Relaxed point defects in KIrS2 (R-3m)

Each is one defect in a periodic cell, named by the atoms that it adds and removes. Nearby atoms may have rearranged, and its site needn't be the most stable one. Unless it was free, the lattice is the bulk crystal's, which may come from another functional.

One S vacancy (Ir16K16S31), relaxed in r2SCANh:
63
Lattice="7.3872 -4.265 -6.7264 0 8.53 -6.7264 14.7744 8.53 -6.7264" pbc="T T T"
S 18.492 10.676 -17.903
Ir 18.475 8.545 -16.816
Ir 16.638 11.728 -16.816
S 16.62 9.596 -15.696
S 20.326 9.601 -15.68
S 18.478 12.803 -15.68
K 14.774 4.275 -13.454
K 12.923 7.461 -13.454
K 16.626 7.461 -13.454
K 11.089 10.658 -13.454
K 14.774 10.668 -13.454
K 18.459 10.658 -13.454
K 11.06 4.267 -13.442
K 18.488 4.267 -13.442
K 9.226 7.445 -13.442
K 12.94 13.878 -13.442
S 11.057 2.146 -11.177
S 14.774 2.133 -11.217
S 7.387 2.174 -11.17
S 5.577 5.31 -11.17
S 9.198 5.31 -11.17
S 12.916 5.327 -11.215
S 16.633 5.327 -11.215
S 7.387 8.502 -11.177
S 11.071 8.522 -11.215
S 14.774 8.53 -11.222
S 9.234 11.729 -11.217
S 12.93 11.741 -11.215
Ir 7.387 0.012 -10.093
Ir 11.073 0.015 -10.089
Ir 5.585 3.225 -10.091
Ir 9.189 3.225 -10.091
Ir 12.911 3.198 -10.089
Ir 7.387 6.346 -10.091
Ir 3.704 6.392 -10.093
Ir 11.071 6.392 -10.093
Ir 14.774 6.395 -10.102
Ir 5.549 9.582 -10.089
Ir 9.225 9.582 -10.089
Ir 12.926 9.597 -10.102
Ir 16.623 9.597 -10.102
S 9.222 1.071 -8.954
S 12.928 1.066 -8.97
S 11.071 4.273 -8.954
S 14.774 4.264 -8.979
S 5.539 7.451 -8.954
S 9.236 7.451 -8.954
S 12.929 7.465 -8.983
S 16.62 7.465 -8.983
S 7.387 10.663 -8.97
S 11.08 10.663 -8.979
S 14.774 10.661 -8.983
K 7.387 2.16 -6.773
K 5.564 5.318 -6.773
K 9.21 5.318 -6.773
K 5.549 -1.085 -6.716
K 1.835 5.348 -6.716
S 3.703 -0.008 -4.488
S 1.845 3.211 -4.488
S 5.54 3.199 -4.49
Ir 7.387 4.265 -3.366
S 3.694 2.133 -2.252
K 0 0 -0.001
